Relaxed surfaces of Ca2SiAl3 (P6/mmm)

Miller indices refer to the conventional cell with roughly a = 8.6 Å, c = 4.2 Å. A slab's termination, or an adsorbate's site, needn't be the most stable one. Unless it was free, the lattice is the bulk crystal's, which may come from another functional.

A (0001) slab (12 Al, 8 Ca and 4 Si atoms), relaxed in RPBE with the first 12 atoms held:
24
Lattice="8.7187 0 0 -4.3594 7.5506 0 0 0 21.7405" pbc="T T F"
Al 2.222 1.283 9.75
Al 6.497 1.283 9.75
Si 4.359 2.517 9.75
Al 0 2.566 9.75
Si 0 5.034 9.75
Al 4.359 4.985 9.75
Al -2.137 6.268 9.75
Al 2.137 6.268 9.75
Ca 0 0 11.99
Ca 4.359 0 11.99
Ca -2.18 3.775 11.99
Ca 2.18 3.775 11.99
Ca 0 0 7.714
Ca 4.359 0 7.746
Ca -2.18 3.775 7.746
Ca 2.18 3.775 7.746
Si 4.359 2.517 13.875
Si 0 5.034 13.875
Al 2.25 1.299 14.106
Al 6.469 1.299 14.106
Al 0 2.598 14.106
Al 4.359 4.953 14.106
Al -2.109 6.252 14.106
Al 2.109 6.252 14.106

A (0001) slab (12 Al, 8 Ca and 4 Si atoms), relaxed in RPBE with the first 12 atoms held:
24
Lattice="8.7187 0 0 -4.3594 7.5506 0 0 0 21.7405" pbc="T T F"
Ca 0 0 6.464
Ca 4.359 0 6.496
Ca -2.18 3.775 6.496
Ca 2.18 3.775 6.496
Al 2.222 1.283 8.5
Al 6.497 1.283 8.5
Si 4.359 2.517 8.5
Al 0 2.566 8.5
Si 0 5.034 8.5
Al 4.359 4.985 8.5
Al -2.137 6.268 8.5
Al 2.137 6.268 8.5
Ca 4.359 0 10.749
Ca -2.18 3.775 10.749
Ca 2.18 3.775 10.749
Ca 0 0 10.86
Si 4.359 2.517 12.649
Si 0 5.034 12.649
Al 2.254 1.301 12.89
Al 6.465 1.301 12.89
Al 0 2.603 12.89
Al 4.359 4.948 12.89
Al -2.105 6.249 12.89
Al 2.105 6.249 12.89

A (0001) slab with O added as an adsorbate (12 Al, 8 Ca, 1 O and 4 Si atoms), relaxed in RPBE with the first 12 atoms held:
25
Lattice="8.7187 0 0 -4.3594 7.5506 0 0 0 21.7405" pbc="T T F"
Al 2.25 1.299 6.385
Al 6.469 1.299 6.385
Al 0 2.598 6.385
Al 4.359 4.953 6.385
Al -2.109 6.252 6.385
Al 2.109 6.252 6.385
Si 4.359 2.517 6.616
Si 0 5.034 6.616
Ca 0 0 8.5
Ca 4.359 0 8.5
Ca -2.18 3.775 8.5
Ca 2.18 3.775 8.5
Al 0 2.551 10.307
Al 2.223 1.267 10.667
Al 6.497 1.267 10.669
Si 0 5.021 10.802
Al -2.18 6.241 10.804
Al 2.181 6.241 10.805
Si 4.36 2.505 11.033
Al 4.36 4.959 11.109
Ca 0.001 7.522 12.635
Ca 0.001 0.473 12.899
Ca -1.765 3.549 12.867
Ca 1.768 3.548 12.868
O 0.001 2.527 13.66

A (0001) slab with O added as an adsorbate (12 Al, 8 Ca, 1 O and 4 Si atoms), relaxed in RPBE with the first 12 atoms held:
25
Lattice="8.7187 0 0 -4.3594 7.5506 0 0 0 21.7405" pbc="T T F"
Al 2.25 1.299 6.385
Al 6.469 1.299 6.385
Al 0 2.598 6.385
Al 4.359 4.953 6.385
Al -2.109 6.252 6.385
Al 2.109 6.252 6.385
Si 4.359 2.517 6.616
Si 0 5.034 6.616
Ca 0 0 8.5
Ca 4.359 0 8.5
Ca -2.18 3.775 8.5
Ca 2.18 3.775 8.5
Al 2.241 1.27 10.455
Al 6.478 1.27 10.455
Si 0 5.083 10.707
Al 0 2.56 10.827
Al 4.359 4.972 10.766
Al -2.168 6.278 10.834
Al 2.168 6.278 10.834
Si 4.359 2.504 10.968
Ca 4.359 0.025 12.666
Ca -1.976 3.651 12.739
Ca 1.976 3.651 12.739
Ca 0 0.234 12.782
O 0 2.492 12.812

A (0001) slab (12 Al, 8 Ca and 4 Si atoms), relaxed in RPBE with the first 12 atoms held:
24
Lattice="8.7187 0 0 -4.3594 7.5506 0 0 0 21.7405" pbc="T T F"
Al 2.25 1.299 6.385
Al 6.469 1.299 6.385
Al 0 2.598 6.385
Al 4.359 4.953 6.385
Al -2.109 6.252 6.385
Al 2.109 6.252 6.385
Si 4.359 2.517 6.616
Si 0 5.034 6.616
Ca 0 0 8.5
Ca 4.359 0 8.5
Ca -2.18 3.775 8.5
Ca 2.18 3.775 8.5
Al 2.217 1.28 10.727
Al 6.502 1.28 10.729
Al 0 2.562 10.712
Al 4.36 4.99 10.729
Al -2.141 6.27 10.712
Al 2.141 6.27 10.713
Si 4.36 2.516 10.89
Si 0 5.034 10.911
Ca 0.001 0.001 12.738
Ca 4.36 0.003 12.725
Ca 2.184 3.773 12.725
Ca 6.538 3.774 12.723
